Relaxed surfaces of RhTe (P21/c)

Miller indices refer to the conventional cell with roughly a = 4.4 Å, b = 6.5 Å, c = 5.8 Å, beta = 104.5°. A slab's termination, or an adsorbate's site, needn't be the most stable one. Unless it was free, the lattice is the bulk crystal's, which may come from another functional.

A (100) slab with O added as an adsorbate (ORh8Te8), relaxed in RPBE with the first 8 atoms held:
17
Lattice="5.8641 0 0 0 6.6584 0 0 0 21.0469" pbc="T T F"
Te 1.682 0.338 5.893
Te 4.614 2.991 5.893
Rh 2.766 4.739 6.63
Rh 5.698 5.249 6.63
Rh 0.05 1.4 7.722
Rh 2.982 1.929 7.722
Te 1.09 3.73 8.327
Te 4.022 6.257 8.327
Te 3.64 2.905 10.2
Te 0.684 0.456 10.289
Rh 1.729 4.701 10.804
Rh 4.683 5.231 10.856
Rh 4.775 1.444 12.059
Rh 2.048 1.887 12.085
Te 0.156 3.696 12.691
Te 2.979 6.12 12.693
O 3.501 2.422 13.342

A (100) slab with O added as an adsorbate (ORh8Te8), relaxed in RPBE with the first 8 atoms held:
17
Lattice="5.8641 0 0 0 6.6584 0 0 0 21.0469" pbc="T T F"
Te 1.682 0.338 5.893
Te 4.614 2.991 5.893
Rh 2.766 4.739 6.63
Rh 5.698 5.249 6.63
Rh 0.05 1.4 7.722
Rh 2.982 1.929 7.722
Te 1.09 3.73 8.327
Te 4.022 6.257 8.327
Te 0.662 0.451 10.249
Te 3.633 2.906 10.262
Rh 1.736 4.762 10.769
Rh 4.684 5.239 10.921
Rh 4.82 1.342 12.012
Rh 1.876 1.982 11.972
Te 2.933 6.293 12.673
Te 0.184 3.874 12.828
O 4.511 2.752 13.467

A (100) slab with O added as an adsorbate (ORh8Te8), relaxed in RPBE with the first 8 atoms held:
17
Lattice="5.8641 0 0 0 6.6584 0 0 0 21.0469" pbc="T T F"
Te 1.682 0.338 5.893
Te 4.614 2.991 5.893
Rh 2.766 4.739 6.63
Rh 5.698 5.249 6.63
Rh 0.05 1.4 7.722
Rh 2.982 1.929 7.722
Te 1.09 3.73 8.327
Te 4.022 6.257 8.327
Te 0.685 0.427 10.237
Te 3.614 2.921 10.257
Rh 4.658 5.265 10.829
Rh 1.711 4.722 10.86
Rh 4.888 1.421 11.963
Rh 1.922 1.96 11.977
Te 3.011 6.313 12.595
Te 0.061 3.687 12.697
O 3.248 5.752 14.338

A (100) slab with OH added as an adsorbate (HORh8Te8), relaxed in RPBE with the first 8 atoms held:
18
Lattice="5.8641 0 0 0 6.6584 0 0 0 21.0469" pbc="T T F"
Te 1.682 0.338 5.893
Te 4.614 2.991 5.893
Rh 2.766 4.739 6.63
Rh 5.698 5.249 6.63
Rh 0.05 1.4 7.722
Rh 2.982 1.929 7.722
Te 1.09 3.73 8.327
Te 4.022 6.257 8.327
Te 0.685 0.456 10.217
Te 3.58 2.852 10.305
Rh 1.747 4.807 10.842
Rh 4.665 5.275 10.776
Rh 4.938 1.499 12.031
Rh 1.869 1.898 12.059
Te 3.124 6.293 12.65
Te 0.07 3.877 12.665
O 0.502 0.854 13.591
H 0.392 1.43 14.367

A (100) slab with OH added as an adsorbate (HORh8Te8), relaxed in RPBE with the first 8 atoms held:
18
Lattice="5.8641 0 0 0 6.6584 0 0 0 21.0469" pbc="T T F"
Te 1.682 0.338 5.893
Te 4.614 2.991 5.893
Rh 2.766 4.739 6.63
Rh 5.698 5.249 6.63
Rh 0.05 1.4 7.722
Rh 2.982 1.929 7.722
Te 1.09 3.73 8.327
Te 4.022 6.257 8.327
Te 0.744 0.424 10.218
Te 3.6 2.876 10.266
Rh 1.697 4.699 10.833
Rh 4.651 5.217 10.8
Rh 4.881 1.362 11.939
Rh 1.938 1.865 12.005
Te 0.09 3.655 12.686
Te 3.073 6.228 12.663
O 1.933 2.599 14.07
H 2.663 3.232 14.191
